Relaxed structures from a DFT study of CN adsorbed on Ru(0001) precovered with 9.8 O per nm²

They can include metastable forms and reference structures, such as a clean host or a free molecule. Learned potentials proposed many of the starting structures, and made any amorphous part.

A slab (CNO10Ru64), relaxed in rev-vdW-DF2 with the first 32 atoms held:
76
Lattice="10.8425 0 0 -5.4212 9.3898 0 0 0 22.5" pbc="T T F"
Ru 0 1.565 6
Ru 2.711 1.565 6
Ru 5.421 1.565 6
Ru 8.132 1.565 6
Ru -1.355 3.912 6
Ru 1.355 3.912 6
Ru 4.066 3.912 6
Ru 6.777 3.912 6
Ru -2.711 6.26 6
Ru 0 6.26 6
Ru 2.711 6.26 6
Ru 5.421 6.26 6
Ru -4.066 8.607 6
Ru -1.355 8.607 6
Ru 1.355 8.607 6
Ru 4.066 8.607 6
Ru 1.355 0.783 8.138
Ru 4.066 0.783 8.138
Ru 6.777 0.783 8.138
Ru 9.487 0.783 8.138
Ru 0 3.13 8.138
Ru 2.711 3.13 8.138
Ru 5.421 3.13 8.138
Ru 8.132 3.13 8.138
Ru -1.355 5.477 8.138
Ru 1.355 5.477 8.138
Ru 4.066 5.477 8.138
Ru 6.777 5.477 8.138
Ru -2.711 7.825 8.138
Ru 0 7.825 8.138
Ru 2.711 7.825 8.138
Ru 5.421 7.825 8.138
Ru 0.011 1.561 10.259
Ru 2.705 1.568 10.261
Ru 5.418 1.566 10.262
Ru 8.12 1.562 10.255
Ru -1.354 3.923 10.263
Ru 1.38 3.93 10.257
Ru 4.065 3.925 10.256
Ru 6.766 3.919 10.29
Ru -2.712 6.258 10.267
Ru -0.004 6.258 10.262
Ru 2.719 6.258 10.254
Ru 5.406 6.257 10.258
Ru -4.071 8.608 10.266
Ru -1.359 8.607 10.308
Ru 1.352 8.606 10.261
Ru 4.064 8.602 10.289
Ru 9.457 0.802 12.33
Ru 0.004 3.129 12.326
Ru 8.134 3.094 12.332
Ru 1.308 0.801 12.413
Ru 6.812 0.803 12.394
Ru 2.66 3.123 12.413
Ru 5.46 3.127 12.412
Ru -1.362 5.427 12.409
Ru 1.33 5.44 12.411
Ru 6.795 5.435 12.416
Ru 2.731 7.855 12.414
Ru 5.392 7.864 12.419
Ru 4.058 0.776 12.528
Ru 4.056 5.478 12.456
Ru -2.716 7.819 12.534
Ru -0.009 7.82 12.525
O 4.063 3.883 13.63
O 2.686 6.267 13.643
O 5.439 6.267 13.634
O 2.587 1.62 13.683
O 5.537 1.621 13.672
O -2.708 6.113 13.686
O -0.01 6.122 13.679
O -4.187 8.678 13.687
O 1.462 8.675 13.668
O -1.36 8.603 13.753
C -1.062 2.52 13.885
N 8.813 1.971 14.374

A slab (CNO10Ru64), relaxed in rev-vdW-DF2 with the first 32 atoms held:
76
Lattice="10.8425 0 0 -5.4212 9.3898 0 0 0 22.5" pbc="T T F"
Ru 0 1.565 6
Ru 2.711 1.565 6
Ru 5.421 1.565 6
Ru 8.132 1.565 6
Ru -1.355 3.912 6
Ru 1.355 3.912 6
Ru 4.066 3.912 6
Ru 6.777 3.912 6
Ru -2.711 6.26 6
Ru 0 6.26 6
Ru 2.711 6.26 6
Ru 5.421 6.26 6
Ru -4.066 8.607 6
Ru -1.355 8.607 6
Ru 1.355 8.607 6
Ru 4.066 8.607 6
Ru 1.355 0.783 8.138
Ru 4.066 0.783 8.138
Ru 6.777 0.783 8.138
Ru 9.487 0.783 8.138
Ru 0 3.13 8.138
Ru 2.711 3.13 8.138
Ru 5.421 3.13 8.138
Ru 8.132 3.13 8.138
Ru -1.355 5.477 8.138
Ru 1.355 5.477 8.138
Ru 4.066 5.477 8.138
Ru 6.777 5.477 8.138
Ru -2.711 7.825 8.138
Ru 0 7.825 8.138
Ru 2.711 7.825 8.138
Ru 5.421 7.825 8.138
Ru -2.722 6.269 10.237
Ru 2.716 6.267 10.237
Ru -1.363 8.605 10.24
Ru 1.36 8.608 10.239
Ru -0.007 1.572 10.302
Ru 2.714 1.579 10.26
Ru 5.415 1.566 10.326
Ru 8.121 1.575 10.257
Ru -1.376 3.902 10.26
Ru 1.373 3.901 10.258
Ru 4.044 3.909 10.262
Ru 6.793 3.908 10.261
Ru 5.415 6.223 10.267
Ru -0.007 6.263 10.337
Ru -4.051 8.608 10.282
Ru 4.049 8.609 10.286
Ru 5.424 7.806 12.336
Ru 4.073 0.776 12.411
Ru 6.764 0.777 12.409
Ru 5.42 3.128 12.413
Ru -0.001 3.167 12.393
Ru -1.355 5.494 12.433
Ru 1.349 5.491 12.428
Ru 4.078 5.516 12.42
Ru 6.759 5.519 12.42
Ru -2.716 7.785 12.403
Ru -0.002 7.824 12.396
Ru 2.709 7.789 12.402
Ru 1.29 0.766 12.452
Ru 9.544 0.766 12.459
Ru 2.709 3.109 12.475
Ru 8.127 3.107 12.473
O 2.705 1.497 13.643
O 8.132 1.498 13.648
O -1.359 8.591 13.641
O 1.354 8.593 13.642
O -1.319 3.921 13.66
O 1.316 3.923 13.662
O 4.111 3.926 13.653
O 6.73 3.929 13.653
O -2.741 6.289 13.691
O 2.736 6.29 13.686
C 5.421 8.939 13.942
N -0.002 0.699 14.364

A slab (CNO10Ru64), relaxed in rev-vdW-DF2 with the first 32 atoms held:
76
Lattice="10.8425 0 0 -5.4212 9.3898 0 0 0 22.5" pbc="T T F"
Ru 0 1.565 6
Ru 2.711 1.565 6
Ru 5.421 1.565 6
Ru 8.132 1.565 6
Ru -1.355 3.912 6
Ru 1.355 3.912 6
Ru 4.066 3.912 6
Ru 6.777 3.912 6
Ru -2.711 6.26 6
Ru 0 6.26 6
Ru 2.711 6.26 6
Ru 5.421 6.26 6
Ru -4.066 8.607 6
Ru -1.355 8.607 6
Ru 1.355 8.607 6
Ru 4.066 8.607 6
Ru 1.355 0.783 8.138
Ru 4.066 0.783 8.138
Ru 6.777 0.783 8.138
Ru 9.487 0.783 8.138
Ru 0 3.13 8.138
Ru 2.711 3.13 8.138
Ru 5.421 3.13 8.138
Ru 8.132 3.13 8.138
Ru -1.355 5.477 8.138
Ru 1.355 5.477 8.138
Ru 4.066 5.477 8.138
Ru 6.777 5.477 8.138
Ru -2.711 7.825 8.138
Ru 0 7.825 8.138
Ru 2.711 7.825 8.138
Ru 5.421 7.825 8.138
Ru -1.358 3.917 10.236
Ru 4.07 3.918 10.238
Ru -0.002 6.257 10.241
Ru 2.719 6.262 10.239
Ru 4.051 8.623 10.233
Ru -0.017 1.554 10.26
Ru 2.725 1.558 10.26
Ru 5.409 1.556 10.265
Ru 8.141 1.565 10.262
Ru 1.351 3.917 10.34
Ru 6.772 3.895 10.295
Ru -2.699 6.249 10.263
Ru 5.409 6.276 10.294
Ru -4.092 8.614 10.298
Ru -1.362 8.616 10.262
Ru 1.346 8.611 10.331
Ru 6.82 5.483 12.336
Ru 1.357 0.804 12.4
Ru 6.776 0.773 12.421
Ru 0.015 3.141 12.437
Ru 2.705 3.145 12.43
Ru 5.44 3.155 12.425
Ru 8.115 3.16 12.42
Ru -1.366 5.442 12.394
Ru 4.074 5.44 12.396
Ru 1.365 5.477 12.396
Ru -2.728 7.793 12.362
Ru 0 7.82 12.422
Ru 2.721 7.824 12.412
Ru 9.494 0.749 12.472
Ru 4.071 0.758 12.481
Ru 5.488 7.786 12.504
O -0.003 6.239 13.632
O 2.72 6.249 13.639
O 0.042 1.567 13.663
O 2.674 1.568 13.662
O 5.47 1.568 13.666
O 8.094 1.573 13.654
O -1.385 3.939 13.675
O 4.108 3.94 13.679
O -1.421 8.514 13.655
O 4.077 8.557 13.676
C 6.353 6.816 14.017
N 6.875 5.979 14.695

A slab (CNO10Ru64), relaxed in rev-vdW-DF2 with the first 32 atoms held:
76
Lattice="10.8425 0 0 -5.4212 9.3898 0 0 0 22.5" pbc="T T F"
Ru 0 1.565 6
Ru 2.711 1.565 6
Ru 5.421 1.565 6
Ru 8.132 1.565 6
Ru -1.355 3.912 6
Ru 1.355 3.912 6
Ru 4.066 3.912 6
Ru 6.777 3.912 6
Ru -2.711 6.26 6
Ru 0 6.26 6
Ru 2.711 6.26 6
Ru 5.421 6.26 6
Ru -4.066 8.607 6
Ru -1.355 8.607 6
Ru 1.355 8.607 6
Ru 4.066 8.607 6
Ru 1.355 0.783 8.138
Ru 4.066 0.783 8.138
Ru 6.777 0.783 8.138
Ru 9.487 0.783 8.138
Ru 0 3.13 8.138
Ru 2.711 3.13 8.138
Ru 5.421 3.13 8.138
Ru 8.132 3.13 8.138
Ru -1.355 5.477 8.138
Ru 1.355 5.477 8.138
Ru 4.066 5.477 8.138
Ru 6.777 5.477 8.138
Ru -2.711 7.825 8.138
Ru 0 7.825 8.138
Ru 2.711 7.825 8.138
Ru 5.421 7.825 8.138
Ru 5.419 1.58 10.248
Ru 4.082 3.91 10.246
Ru 8.135 1.549 10.261
Ru -0.011 1.568 10.251
Ru 2.716 1.568 10.339
Ru -1.335 3.92 10.274
Ru 1.346 3.921 10.263
Ru 6.755 3.914 10.26
Ru -0.004 6.249 10.256
Ru -2.714 6.269 10.264
Ru 2.698 6.26 10.266
Ru 5.415 6.261 10.306
Ru -4.064 8.607 10.267
Ru -1.37 8.607 10.264
Ru 1.358 8.604 10.306
Ru 4.052 8.62 10.252
Ru 8.141 3.129 12.324
Ru 1.38 0.788 12.443
Ru 4.06 0.767 12.407
Ru 6.82 0.768 12.367
Ru 9.422 0.802 12.425
Ru -0.019 3.128 12.399
Ru 2.729 3.109 12.438
Ru 5.443 3.187 12.415
Ru -1.355 5.433 12.428
Ru 6.751 5.435 12.362
Ru 4.124 5.464 12.428
Ru 0.018 7.811 12.437
Ru 5.412 7.809 12.439
Ru 2.695 7.863 12.413
Ru 1.321 5.486 12.479
Ru -2.74 7.844 12.481
O -0.042 1.589 13.63
O 5.508 1.553 13.581
O -2.797 6.145 13.626
O 2.754 6.299 13.63
O 1.335 3.857 13.653
O 4.111 3.908 13.692
O -0.038 6.26 13.699
O -4.1 8.612 13.691
O -1.315 8.641 13.67
O 4.009 8.634 13.662
C 8.103 3.081 14.312
N 8.073 3.049 15.485
